Relaxed surfaces of CsN30Y30 (Fmmm)

Miller indices refer to the conventional cell with roughly a = 4.9 Å, b = 14.6 Å, c = 57.6 Å. A slab's termination, or an adsorbate's site, needn't be the most stable one. Unless it was free, the lattice is the bulk crystal's, which may come from another functional.

A (001) slab (2 Cs, 60 N and 60 Y atoms), relaxed in r2SCAN+rVV10:
122
Lattice="7.6864 0 0 -3.0766 9.2264 0 0 0 45.1071" pbc="T T F"
Cs 0 0.003 8.358
N 0 0 11.494
Y 2.323 0.775 11.625
N 4.616 1.538 11.639
Y -0.776 2.326 11.629
N 1.535 3.073 11.634
Y 3.843 3.845 11.596
N -1.539 4.613 11.643
Y 0.766 5.381 11.596
N 3.074 6.153 11.634
Y -2.302 6.901 11.628
N -0.006 7.688 11.639
Y 2.287 8.451 11.625
Y 0 0 14.008
N 2.298 0.766 13.951
Y 4.612 1.542 14.006
N 6.918 2.299 13.952
Y 1.54 3.081 14
N 3.842 3.844 13.958
Y -1.539 4.613 14.007
N 0.767 5.382 13.958
Y 3.07 6.145 14
N -2.309 6.927 13.952
Y -0.002 7.684 14.006
N 2.311 8.46 13.951
N 0 0 16.41
N 4.61 1.537 16.43
N 1.536 3.075 16.432
N -1.538 4.613 16.43
N 3.074 6.152 16.432
N -0.001 7.689 16.43
Y 2.306 0.77 16.453
Y -0.768 2.307 16.454
Y 3.842 3.845 16.451
Y 0.768 5.381 16.451
Y 5.378 6.919 16.454
Y 2.303 8.457 16.453
Y 0 0 18.895
N 2.304 0.768 18.872
Y 4.612 1.538 18.893
N -0.769 2.305 18.872
Y 1.537 3.076 18.893
N 3.842 3.844 18.875
Y -1.538 4.613 18.894
N 0.767 5.382 18.875
Y 3.073 6.151 18.893
N -2.307 6.921 18.872
Y -0.002 7.688 18.893
N 2.306 8.458 18.872
N 0 0 21.325
Y 2.306 0.769 21.334
N 4.612 1.538 21.328
Y -0.769 2.307 21.334
N 1.536 3.075 21.328
Y 3.842 3.844 21.333
N -1.538 4.613 21.328
Y 0.768 5.382 21.334
N 3.074 6.151 21.328
Y -2.308 6.92 21.334
N -0.002 7.689 21.327
Y 2.304 8.457 21.334
Y 0 0 23.773
N 2.306 0.769 23.78
Y 4.611 1.538 23.773
N -0.769 2.306 23.782
Y 1.537 3.076 23.773
N 3.842 3.844 23.78
Y -1.538 4.613 23.773
N 0.767 5.382 23.779
Y 3.073 6.151 23.774
N -2.307 6.92 23.78
Y -0.002 7.689 23.774
N 2.305 8.458 23.779
N 0 0.001 26.235
Y 2.306 0.769 26.214
N 4.613 1.538 26.235
Y -0.769 2.307 26.212
N 1.535 3.075 26.235
Y 3.842 3.845 26.214
N -1.538 4.612 26.236
Y 0.768 5.382 26.214
N 3.073 6.151 26.233
Y -2.307 6.92 26.213
N -0.002 7.689 26.232
Y 2.304 8.457 26.214
Y 7.685 -0.001 28.653
N 2.307 0.77 28.677
Y 4.611 1.537 28.654
N -0.769 2.307 28.697
Y 1.537 3.076 28.654
N 3.842 3.844 28.677
Y -1.537 4.614 28.653
N 0.767 5.381 28.676
Y 3.073 6.152 28.656
N -2.307 6.92 28.677
Y -0.001 7.688 28.656
N 2.305 8.458 28.675
Y 2.306 0.764 31.101
Y -0.769 2.307 31.099
Y 3.843 3.849 31.101
Y 0.771 5.388 31.107
N 3.073 6.151 31.149
Y -2.307 6.92 31.1
N -0.001 7.689 31.149
Y 2.301 8.452 31.107
N -0.001 0.007 31.155
N 4.619 1.54 31.156
N 1.53 3.073 31.156
N -1.537 4.606 31.155
N 2.302 0.769 33.468
Y 4.595 1.531 33.482
Y 1.554 3.082 33.482
N 3.847 3.845 33.468
Y -1.544 4.632 33.479
N 0.767 5.38 33.473
Y 3.074 6.152 33.511
N -2.307 6.92 33.464
Y -0.002 7.688 33.511
N 2.305 8.46 33.473
Y -3.07 9.207 33.479
N -0.769 2.307 33.613
Cs -0.769 2.304 36.75

A (010) slab (2 Cs, 60 N and 60 Y atoms), relaxed in r2SCAN+rVV10:
122
Lattice="4.8629 0 0 2.4315 28.7271 0 0 0 28.5586" pbc="T T F"
Y 2.431 5.909 8.237
Y 4.863 8.33 8.232
Y 2.431 10.738 8.219
Y 4.863 13.155 8.216
Y 2.431 15.572 8.216
Y 4.863 17.989 8.219
Y 2.431 20.397 8.232
Y 4.863 22.818 8.237
Y 4.863 3.608 8.318
N 4.863 5.866 8.291
N 2.431 8.324 8.279
N 4.863 10.723 8.265
N 2.431 13.153 8.262
N 4.863 15.574 8.262
N 2.431 18.004 8.265
N 4.863 20.403 8.279
N 2.431 22.861 8.291
Y 2.431 25.119 8.318
N 2.431 3.631 8.377
N 4.863 25.096 8.377
Cs 0 0 10.543
Y 2.431 3.513 10.648
N 4.863 3.472 10.608
N 2.431 5.869 10.628
Y 2.431 8.324 10.622
N 4.863 8.301 10.592
N 2.431 10.729 10.592
Y 4.863 10.743 10.616
Y 2.431 13.156 10.61
N 4.863 13.151 10.585
N 2.431 15.576 10.585
Y 4.863 15.571 10.61
Y 2.431 17.984 10.616
N 4.863 17.998 10.592
N 2.431 20.426 10.592
Y 4.863 20.403 10.622
N 4.863 22.858 10.628
Y 4.863 25.214 10.648
N 2.431 25.255 10.608
Y 4.863 5.914 10.657
Y 2.431 22.814 10.657
N 2.431 3.54 13.093
Y 4.863 3.493 13.088
N 4.863 5.844 13.06
Y 2.431 5.887 13.065
N 2.431 8.309 13.075
Y 4.863 8.326 13.069
Y 2.431 10.742 13.057
N 4.863 10.724 13.062
N 2.431 13.152 13.065
Y 4.863 13.157 13.058
Y 2.431 15.57 13.058
N 4.863 15.575 13.065
N 2.431 18.003 13.062
Y 4.863 17.985 13.057
Y 2.431 20.401 13.069
N 4.863 20.418 13.075
Y 4.863 22.84 13.065
N 2.431 22.884 13.06
Y 2.431 25.235 13.088
N 4.863 25.187 13.093
Y 2.431 3.493 15.47
N 4.863 3.54 15.466
N 2.431 5.844 15.499
Y 4.863 5.887 15.494
Y 2.431 8.326 15.489
N 4.863 8.309 15.483
N 2.431 10.724 15.497
Y 4.863 10.742 15.502
Y 2.431 13.157 15.501
N 4.863 13.152 15.494
N 2.431 15.575 15.494
Y 4.863 15.57 15.501
Y 2.431 17.985 15.502
N 4.863 18.003 15.497
N 2.431 20.418 15.483
Y 4.863 20.401 15.489
Y 2.431 22.84 15.494
N 4.863 22.884 15.499
N 2.431 25.187 15.466
Y 4.863 25.235 15.47
Y 4.863 3.513 17.911
Y 2.431 5.914 17.902
N 4.863 5.869 17.931
Y 4.863 8.324 17.937
Y 2.431 10.743 17.943
Y 4.863 13.156 17.949
Y 2.431 15.571 17.949
Y 4.863 17.984 17.943
Y 2.431 20.403 17.937
Y 4.863 22.814 17.902
N 2.431 22.858 17.931
Y 2.431 25.214 17.911
Cs 2.431 0 18.016
N 2.431 3.472 17.951
N 2.431 8.301 17.967
N 4.863 10.729 17.966
N 2.431 13.151 17.974
N 4.863 15.576 17.974
N 2.431 17.998 17.966
N 4.863 20.426 17.967
N 4.863 25.255 17.951
Y 2.431 3.608 20.241
N 4.863 3.631 20.182
N 2.431 25.096 20.182
Y 4.863 25.119 20.241
N 2.431 5.866 20.267
Y 4.863 5.909 20.322
Y 2.431 8.33 20.327
N 4.863 8.324 20.279
N 2.431 10.723 20.293
Y 4.863 10.738 20.339
Y 2.431 13.155 20.343
N 4.863 13.153 20.297
N 2.431 15.574 20.297
Y 4.863 15.572 20.343
Y 2.431 17.989 20.339
N 4.863 18.004 20.293
N 2.431 20.403 20.279
Y 4.863 20.397 20.327
Y 2.431 22.818 20.322
N 4.863 22.861 20.267

A (001) slab (1 Cs, 30 N and 30 Y atoms), relaxed in r2SCAN+rVV10 with the first 42 atoms held:
61
Lattice="4.8629 0 0 2.4315 7.2917 0 0 0 41.7407" pbc="T T F"
N 0 0 13.052
Y 2.431 0 13.09
N 2.431 2.431 13.065
Y 4.863 2.431 13.088
Y 2.431 4.861 13.088
N 4.863 4.861 13.065
Y 0 0 15.53
N 2.431 0 15.505
Y 2.431 2.431 15.528
N 4.863 2.429 15.507
N 2.431 4.862 15.507
Y 4.863 4.861 15.528
N 0 0 17.96
Y 2.431 0 17.968
N 2.431 2.43 17.961
Y 4.863 2.431 17.968
Y 2.431 4.861 17.968
N 4.863 4.861 17.961
Y 0 0 20.406
N 2.431 0 20.414
Y 2.431 2.431 20.407
N 4.863 2.43 20.413
N 2.431 4.861 20.413
Y 4.863 4.861 20.407
Y 2.431 0 22.845
Y 4.863 2.431 22.846
Y 2.431 4.861 22.846
N 0 0 22.869
N 2.431 2.429 22.867
N 4.863 4.862 22.867
Y 0 0 25.284
N 2.431 0 25.322
Y 2.431 2.431 25.287
N 4.863 2.431 25.309
N 2.431 4.861 25.309
Y 4.863 4.861 25.287
Y 2.431 0 27.734
Y 4.863 2.431 27.734
Y 2.431 4.861 27.734
N 0 0 27.787
N 2.431 2.426 27.785
N 4.863 4.866 27.785
Y 2.431 0 8.233
Y 4.863 2.43 8.234
Y 2.431 4.862 8.234
N 0 0 8.278
N 2.431 2.431 8.282
N 4.863 4.861 8.282
Y 0 0 10.626
N 2.431 0 10.607
Y 2.431 2.43 10.625
N 4.863 2.431 10.608
N 2.431 4.861 10.608
Y 4.863 4.861 10.625
Y 0 0 30.114
Y 2.431 2.446 30.124
N 4.863 2.428 30.095
Y 4.863 4.846 30.124
N 2.431 4.864 30.095
N 2.431 0 30.205
Cs 2.431 0 33.53

A (031) slab (5 Cs, 150 N and 150 Y atoms), relaxed in r2SCAN+rVV10 with the first 110 atoms held:
305
Lattice="4.8629 0 0 0 86.4893 0 0 0 28.2136" pbc="T T F"
Y 0 8.03 12.061
N 2.431 8.007 12.063
N 2.431 36.824 12.064
Y 0 36.862 12.061
Y 0 65.689 12.061
N 2.431 65.667 12.063
N 0 5.54 12.277
Y 2.431 5.591 12.267
N 0 34.368 12.272
Y 2.431 34.421 12.267
N 0 63.199 12.267
Y 2.431 63.251 12.268
Y 0 3.208 12.456
N 2.431 3.234 12.469
N 2.431 31.979 12.474
Y 0 32.053 12.468
Y 0 60.869 12.482
N 2.431 60.893 12.464
Cs 2.431 28.625 12.758
Y 0 25.196 13.048
N 2.431 25.27 13.042
N 2.431 54.016 13.046
Y 0 82.87 13.034
Y 0 54.042 13.06
N 2.431 82.846 13.051
Y 2.431 22.829 13.248
N 0 22.882 13.244
N 0 51.709 13.239
Y 2.431 51.658 13.249
N 0 80.54 13.249
Y 2.431 80.488 13.248
Y 0 20.388 13.455
N 2.431 20.426 13.452
Y 0 49.22 13.455
N 2.431 49.243 13.453
Y 0 78.05 13.454
N 2.431 78.072 13.452
N 0 17.981 13.658
Y 2.431 17.957 13.66
N 0 46.809 13.657
Y 2.431 46.788 13.661
N 0 75.639 13.66
Y 2.431 75.618 13.66
Y 0 15.527 13.866
N 2.431 15.535 13.865
Y 0 44.357 13.866
N 2.431 44.364 13.865
Y 0 73.187 13.866
N 2.431 73.193 13.866
N 0 13.09 14.072
Y 2.431 13.098 14.072
N 0 41.921 14.072
Y 2.431 41.927 14.072
N 0 70.75 14.072
Y 2.431 70.757 14.071
N 2.431 10.643 14.279
Y 0 10.668 14.277
Y 0 39.496 14.277
N 2.431 39.475 14.278
Y 0 68.326 14.277
N 2.431 68.305 14.28
N 0 8.199 14.486
Y 2.431 8.237 14.483
N 0 37.042 14.485
Y 2.431 37.065 14.483
N 0 65.872 14.485
Y 2.431 65.894 14.483
N 2.431 5.743 14.694
Y 0 5.796 14.689
Y 0 34.626 14.69
N 2.431 34.574 14.689
N 2.431 63.405 14.699
Y 0 63.456 14.689
N 0 3.354 14.896
Y 2.431 3.429 14.89
Y 2.431 32.244 14.904
N 0 32.268 14.886
N 0 61.099 14.891
Y 2.431 61.072 14.878
Cs 0 0 15.18
N 0 25.391 15.468
Y 2.431 25.417 15.481
N 0 54.221 15.473
Y 2.431 54.245 15.456
N 0 83.135 15.464
Y 2.431 83.061 15.47
Y 0 23.034 15.671
N 2.431 23.085 15.661
Y 0 51.863 15.67
N 2.431 51.915 15.671
Y 0 80.693 15.67
N 2.431 80.746 15.666
N 0 20.618 15.875
Y 2.431 20.595 15.877
N 0 49.447 15.874
Y 2.431 49.425 15.876
N 0 78.29 15.873
Y 2.431 78.252 15.877
Y 0 18.163 16.082
N 2.431 18.184 16.079
Y 0 46.993 16.082
N 2.431 47.014 16.082
Y 0 75.821 16.082
N 2.431 75.846 16.08
N 0 15.739 16.287
Y 2.431 15.732 16.288
N 0 44.569 16.288
Y 2.431 44.562 16.288
N 0 73.4 16.287
Y 2.431 73.391 16.288
Y 0 24.664 8.331
Y 0 53.478 8.32
Y 0 82.329 8.341
Y 2.431 22.353 8.436
N 2.431 24.618 8.375
Y 2.431 51.184 8.448
N 2.431 53.46 8.373
Y 2.431 80.022 8.447
N 2.431 82.287 8.386
N 0 22.385 8.492
N 0 51.22 8.495
N 0 80.049 8.498
Y 0 19.935 8.649
N 2.431 19.927 8.699
Y 0 48.767 8.653
N 2.431 48.764 8.699
Y 0 77.601 8.65
N 2.431 77.585 8.699
Y 2.431 17.526 8.85
N 0 17.532 8.895
N 0 46.365 8.896
Y 2.431 46.358 8.852
N 0 75.189 8.896
Y 2.431 75.19 8.85
Y 0 15.104 9.054
N 2.431 15.099 9.102
Y 0 43.936 9.056
N 2.431 43.929 9.101
Y 0 72.767 9.054
N 2.431 72.753 9.101
N 0 12.679 9.309
Y 2.431 12.682 9.262
N 0 41.506 9.308
Y 2.431 41.515 9.264
N 0 70.329 9.308
Y 2.431 70.343 9.262
N 2.431 10.242 9.521
Y 0 10.256 9.472
Y 0 39.09 9.474
N 2.431 39.065 9.522
Y 0 67.917 9.473
N 2.431 67.89 9.52
N 0 7.849 9.734
Y 2.431 7.843 9.687
N 0 36.67 9.733
Y 2.431 36.678 9.688
Cs 0 57.495 9.702
N 0 65.481 9.734
Y 2.431 65.502 9.686
Y 0 5.409 9.873
N 2.431 5.379 9.934
Y 0 34.245 9.875
N 2.431 34.201 9.936
N 2.431 63.027 9.931
Y 0 63.062 9.878
Y 2.431 31.944 10.144
Y 2.431 3.104 10.161
N 0 3.163 10.191
N 0 31.989 10.191
N 0 60.74 10.194
Y 2.431 60.769 10.173
N 0 24.92 10.601
Y 2.431 24.963 10.613
N 0 53.799 10.585
Y 2.431 53.812 10.628
N 0 82.586 10.61
Y 2.431 82.648 10.627
Y 0 22.566 10.844
N 2.431 22.6 10.826
N 2.431 51.435 10.822
Y 0 80.233 10.848
N 2.431 80.258 10.827
Y 0 51.407 10.852
N 0 20.162 11.003
Y 2.431 20.16 11.027
N 0 49.001 11.003
Y 2.431 48.992 11.03
N 0 77.822 11.006
Y 2.431 77.824 11.028
Y 0 17.733 11.232
N 2.431 17.738 11.213
Y 0 46.564 11.233
N 2.431 46.569 11.211
Y 0 75.395 11.231
N 2.431 75.395 11.212
N 0 15.31 11.413
Y 2.431 15.312 11.435
N 0 44.141 11.412
Y 2.431 44.144 11.436
N 0 72.968 11.413
Y 2.431 72.974 11.435
Y 0 12.886 11.641
N 2.431 12.876 11.624
Y 0 41.718 11.643
N 2.431 41.705 11.624
Y 0 70.547 11.641
N 2.431 70.534 11.623
N 0 10.445 11.835
N 0 39.273 11.834
N 0 68.103 11.83
Y 2.431 10.462 11.853
Y 2.431 39.295 11.855
Y 2.431 68.122 11.853
Y 0 13.309 16.496
N 2.431 13.313 16.519
Y 0 42.139 16.495
N 2.431 42.14 16.522
Y 0 70.968 16.495
N 2.431 70.971 16.52
N 0 10.885 16.721
Y 2.431 10.89 16.704
N 0 39.711 16.727
Y 2.431 39.719 16.703
N 0 68.543 16.722
Y 2.431 68.547 16.702
Y 0 8.464 16.91
N 2.431 8.463 16.934
Y 0 37.292 16.907
N 2.431 37.288 16.934
Y 0 66.12 16.907
N 2.431 66.113 16.935
N 0 6.025 17.112
Y 2.431 6.058 17.093
N 0 34.844 17.124
Y 2.431 34.886 17.082
N 0 63.679 17.116
Y 2.431 63.707 17.085
Y 0 3.662 17.324
N 2.431 3.705 17.337
Y 0 32.46 17.294
N 2.431 32.532 17.324
Y 0 61.301 17.31
N 2.431 61.315 17.354
N 2.431 25.458 17.749
N 2.431 54.368 17.745
Y 0 25.524 17.775
Y 0 54.343 17.765
N 2.431 83.122 17.75
Y 0 83.169 17.793
N 0 23.242 18.006
N 0 52.082 18.008
N 0 80.908 18.002
Y 2.431 23.215 18.066
Y 2.431 52.052 18.059
Y 2.431 80.869 18.063
Y 0 20.782 18.249
N 2.431 20.77 18.204
Y 0 49.611 18.249
N 2.431 49.624 18.205
Cs 2.431 57.619 18.239
Y 0 78.437 18.249
N 2.431 78.437 18.206
N 0 18.376 18.411
N 0 47.212 18.412
N 0 76.041 18.41
Y 2.431 18.366 18.458
Y 2.431 47.195 18.456
Y 2.431 76.023 18.457
N 2.431 15.945 18.619
N 2.431 44.777 18.621
N 2.431 73.607 18.62
Y 0 15.94 18.665
Y 0 44.768 18.664
Y 0 73.596 18.665
N 0 13.527 18.831
N 0 42.35 18.833
N 0 71.186 18.831
Y 2.431 13.519 18.878
Y 2.431 42.348 18.877
Y 2.431 71.176 18.877
N 2.431 11.094 19.04
N 2.431 39.913 19.043
N 2.431 68.75 19.04
Y 0 11.098 19.085
Y 0 39.926 19.083
Y 0 68.755 19.083
N 0 8.7 19.238
N 0 37.5 19.242
N 0 66.352 19.238
Y 2.431 8.689 19.288
Y 2.431 37.516 19.286
Y 2.431 66.346 19.284
N 2.431 6.241 19.446
N 2.431 35.055 19.443
N 2.431 63.895 19.443
Y 0 6.272 19.502
Y 0 35.091 19.488
Y 0 63.93 19.49
N 0 4.008 19.563
Y 2.431 3.961 19.607
N 0 32.749 19.58
Y 2.431 32.797 19.58
Y 2.431 61.637 19.618
N 0 61.655 19.565
Cs 0 30.085 21.15

A (101) slab (5 Cs, 150 N and 150 Y atoms), relaxed in r2SCAN+rVV10 with the first 110 atoms held:
305
Lattice="14.5834 0 0 0 28.8298 0 0 0 28.2101" pbc="T T F"
N 0 8.199 12.058
Y 2.431 8.235 12.055
N 4.861 8.212 12.057
Y 7.292 8.237 12.055
N 9.723 8.212 12.057
Y 12.152 8.235 12.055
N 2.426 5.745 12.265
N 7.292 5.743 12.266
N 12.158 5.745 12.265
Y 0 5.796 12.261
Y 4.861 5.796 12.261
Y 9.723 5.796 12.261
N 0 3.354 12.468
Y 2.443 3.414 12.463
N 4.864 3.439 12.461
Y 7.292 3.429 12.461
N 9.72 3.439 12.461
Y 12.14 3.414 12.463
Cs 0 0 12.752
Y 2.443 25.416 13.041
N 4.864 25.391 13.043
Y 7.292 25.401 13.042
N 9.72 25.391 13.043
Y 12.14 25.416 13.041
N 0 25.475 13.036
Y 0 23.034 13.242
Y 4.861 23.034 13.242
Y 9.723 23.034 13.242
N 2.426 23.085 13.238
N 7.292 23.087 13.238
N 12.158 23.085 13.238
N 0 20.631 13.446
Y 2.431 20.595 13.449
N 4.861 20.618 13.447
Y 7.292 20.593 13.449
N 9.723 20.618 13.447
Y 12.152 20.595 13.449
Y 0 18.162 13.655
N 2.429 18.184 13.653
Y 4.861 18.163 13.655
N 7.292 18.186 13.653
Y 9.722 18.163 13.655
N 12.154 18.184 13.653
N 0 15.74 13.86
Y 2.431 15.732 13.86
N 4.861 15.739 13.86
Y 7.292 15.732 13.86
N 9.722 15.739 13.86
Y 12.153 15.732 13.86
Y 0 13.303 14.066
N 2.43 13.296 14.066
Y 4.861 13.302 14.066
N 7.292 13.295 14.067
Y 9.722 13.302 14.066
N 12.153 13.296 14.066
N 0 10.849 14.274
Y 2.431 10.872 14.272
N 4.862 10.85 14.273
Y 7.292 10.873 14.272
N 9.721 10.85 14.273
Y 12.153 10.872 14.272
Y 0 8.442 14.477
N 2.431 8.417 14.479
Y 4.861 8.44 14.477
N 7.292 8.404 14.481
Y 9.723 8.44 14.477
N 12.152 8.417 14.479
N 0 5.948 14.688
N 4.866 5.95 14.688
N 9.717 5.95 14.688
Y 2.431 6.001 14.684
Y 7.292 6.001 14.684
Y 12.152 6.001 14.684
Y 0 3.634 14.884
N 2.428 3.644 14.883
Y 4.848 3.619 14.886
N 7.292 3.559 14.891
Y 9.735 3.619 14.886
N 12.155 3.644 14.883
Cs 7.292 0.205 15.174
Y 0 25.606 15.465
N 2.428 25.596 15.466
Y 4.848 25.621 15.463
Y 9.735 25.621 15.463
N 12.155 25.596 15.466
N 7.292 25.681 15.458
Y 2.431 23.239 15.665
Y 7.292 23.239 15.665
Y 12.152 23.239 15.665
N 0 23.292 15.661
N 4.866 23.29 15.661
N 9.717 23.29 15.661
Y 0 20.798 15.872
N 2.431 20.823 15.87
Y 4.861 20.8 15.871
N 7.292 20.836 15.868
Y 9.723 20.8 15.871
N 12.152 20.823 15.87
N 0 18.391 16.075
Y 2.431 18.368 16.077
N 4.862 18.39 16.076
Y 7.292 18.367 16.077
N 9.721 18.39 16.076
Y 12.153 18.368 16.077
Y 0 15.937 16.283
N 2.43 15.944 16.282
Y 4.861 15.938 16.283
N 7.292 15.945 16.282
Y 9.722 15.938 16.283
N 12.153 15.944 16.282
Y 7.292 24.844 8.312
Y 2.425 24.878 8.331
Y 12.158 24.878 8.331
Y 0 22.561 8.432
Y 4.853 22.563 8.439
Y 9.731 22.563 8.439
N 0 24.83 8.371
N 4.868 24.842 8.37
N 9.716 24.842 8.37
N 2.431 22.601 8.488
N 7.292 22.594 8.49
N 12.152 22.601 8.488
Y 2.43 20.142 8.645
Y 7.292 20.144 8.644
Y 12.153 20.142 8.645
N 0 20.137 8.693
N 4.861 20.14 8.691
N 9.722 20.14 8.691
Y 0 17.732 8.845
Y 4.861 17.733 8.845
Y 9.722 17.733 8.845
N 2.431 17.74 8.889
N 7.292 17.74 8.89
N 12.153 17.74 8.889
N 0 15.303 9.096
Y 2.431 15.311 9.05
N 4.862 15.303 9.095
Y 7.292 15.312 9.05
N 9.722 15.303 9.095
Y 12.153 15.311 9.05
Y 0 12.89 9.258
N 2.431 12.879 9.302
Y 4.861 12.89 9.258
N 7.292 12.876 9.303
Y 9.722 12.89 9.258
N 12.152 12.879 9.302
N 0 10.439 9.516
N 4.864 10.436 9.514
N 9.719 10.436 9.514
Y 2.431 10.465 9.468
Y 7.292 10.466 9.468
Y 12.152 10.465 9.468
N 2.431 8.042 9.725
N 7.292 8.018 9.727
N 12.152 8.042 9.725
Y 0 8.056 9.681
Y 4.863 8.053 9.682
Y 9.721 8.053 9.682
Cs 7.292 28.771 9.811
N 0 5.578 9.931
Y 2.426 5.624 9.872
N 4.867 5.567 9.927
Y 7.292 5.603 9.864
N 9.717 5.567 9.927
Y 12.157 5.624 9.872
Y 0 3.323 10.138
Y 4.829 3.317 10.161
N 7.292 3.259 10.167
Y 9.754 3.317 10.161
N 2.422 3.362 10.188
N 12.162 3.362 10.188
N 2.427 25.134 10.6
N 12.157 25.134 10.6
Y 0 25.165 10.613
Y 4.855 25.183 10.623
N 7.292 25.188 10.58
Y 9.728 25.183 10.623
N 0 22.809 10.821
Y 2.43 22.774 10.843
N 4.863 22.811 10.814
Y 7.292 22.776 10.842
N 9.72 22.811 10.814
Y 12.153 22.774 10.843
Y 0 20.365 11.023
N 2.431 20.371 10.997
Y 4.861 20.365 11.024
N 7.292 20.378 10.997
Y 9.722 20.365 11.024
N 12.153 20.371 10.997
N 0 17.945 11.206
Y 2.431 17.939 11.228
N 4.862 17.945 11.204
Y 7.292 17.939 11.228
N 9.722 17.945 11.204
Y 12.153 17.939 11.228
Y 0 15.518 11.431
N 2.431 15.516 11.406
Y 4.861 15.519 11.431
N 7.292 15.516 11.406
Y 9.722 15.519 11.431
N 12.153 15.516 11.406
N 0 13.08 11.617
Y 2.431 13.093 11.638
N 4.861 13.081 11.617
Y 7.292 13.093 11.637
N 9.722 13.081 11.617
Y 12.153 13.093 11.638
N 2.43 10.648 11.826
N 7.292 10.646 11.826
N 12.153 10.648 11.826
Y 0 10.67 11.85
Y 4.861 10.669 11.85
Y 9.723 10.669 11.85
N 0 13.516 16.515
Y 2.431 13.515 16.489
N 4.862 13.515 16.516
Y 7.292 13.515 16.489
N 9.722 13.515 16.516
Y 12.152 13.515 16.489
Y 0 11.096 16.696
N 2.431 11.088 16.718
Y 4.862 11.094 16.696
N 7.292 11.083 16.72
Y 9.722 11.094 16.696
N 12.153 11.088 16.718
N 0 8.659 16.929
Y 2.431 8.671 16.899
N 4.862 8.663 16.93
Y 7.292 8.667 16.905
N 9.721 8.663 16.93
Y 12.153 8.671 16.899
N 2.425 6.228 17.108
N 7.292 6.21 17.122
N 12.158 6.228 17.108
Y 0 6.261 17.08
Y 4.859 6.26 17.079
Y 9.724 6.26 17.079
Y 2.428 3.845 17.296
Y 12.155 3.845 17.296
N 0 3.855 17.345
N 4.859 3.913 17.328
Y 7.292 3.851 17.309
N 9.725 3.913 17.328
N 4.865 25.655 17.735
N 9.718 25.655 17.735
Y 2.47 25.719 17.766
Y 7.292 25.731 17.777
Y 12.113 25.719 17.766
N 0 25.767 17.761
N 7.292 23.445 17.999
N 2.424 23.457 18.002
N 12.159 23.457 18.002
Y 0 23.437 18.063
Y 4.871 23.412 18.056
Y 9.712 23.412 18.056
Cs 0 0.215 18.223
N 0 21.003 18.199
Y 2.429 20.987 18.244
N 4.86 20.977 18.201
Y 7.292 20.982 18.243
N 9.724 20.977 18.201
Y 12.154 20.987 18.244
N 2.427 18.585 18.407
N 7.292 18.581 18.406
N 12.156 18.585 18.407
Y 0 18.57 18.452
Y 4.861 18.57 18.451
Y 9.723 18.57 18.451
N 4.861 16.148 18.616
N 9.722 16.148 18.616
N 0 16.153 18.615
Y 2.431 16.143 18.659
Y 7.292 16.144 18.659
Y 12.153 16.143 18.659
N 2.431 13.728 18.827
N 7.292 13.723 18.827
N 12.153 13.728 18.827
Y 0 13.723 18.871
Y 4.861 13.723 18.871
Y 9.722 13.723 18.871
N 0 11.293 19.035
N 4.864 11.288 19.037
N 9.719 11.288 19.037
Y 2.432 11.304 19.077
Y 7.292 11.303 19.078
Y 12.152 11.304 19.077
N 2.432 8.894 19.234
N 7.292 8.866 19.238
N 12.152 8.894 19.234
Y 0 8.9 19.278
Y 4.863 8.892 19.28
Y 9.72 8.892 19.28
N 0 6.444 19.436
N 4.864 6.426 19.441
N 9.72 6.426 19.441
Y 2.426 6.484 19.48
Y 7.292 6.452 19.494
Y 12.158 6.484 19.48
N 7.292 4.086 19.598
Y 0 4.191 19.612
N 2.418 4.202 19.55
Y 4.814 4.17 19.584
Y 9.769 4.17 19.584
N 12.166 4.202 19.55
Cs 7.292 1.085 20.54
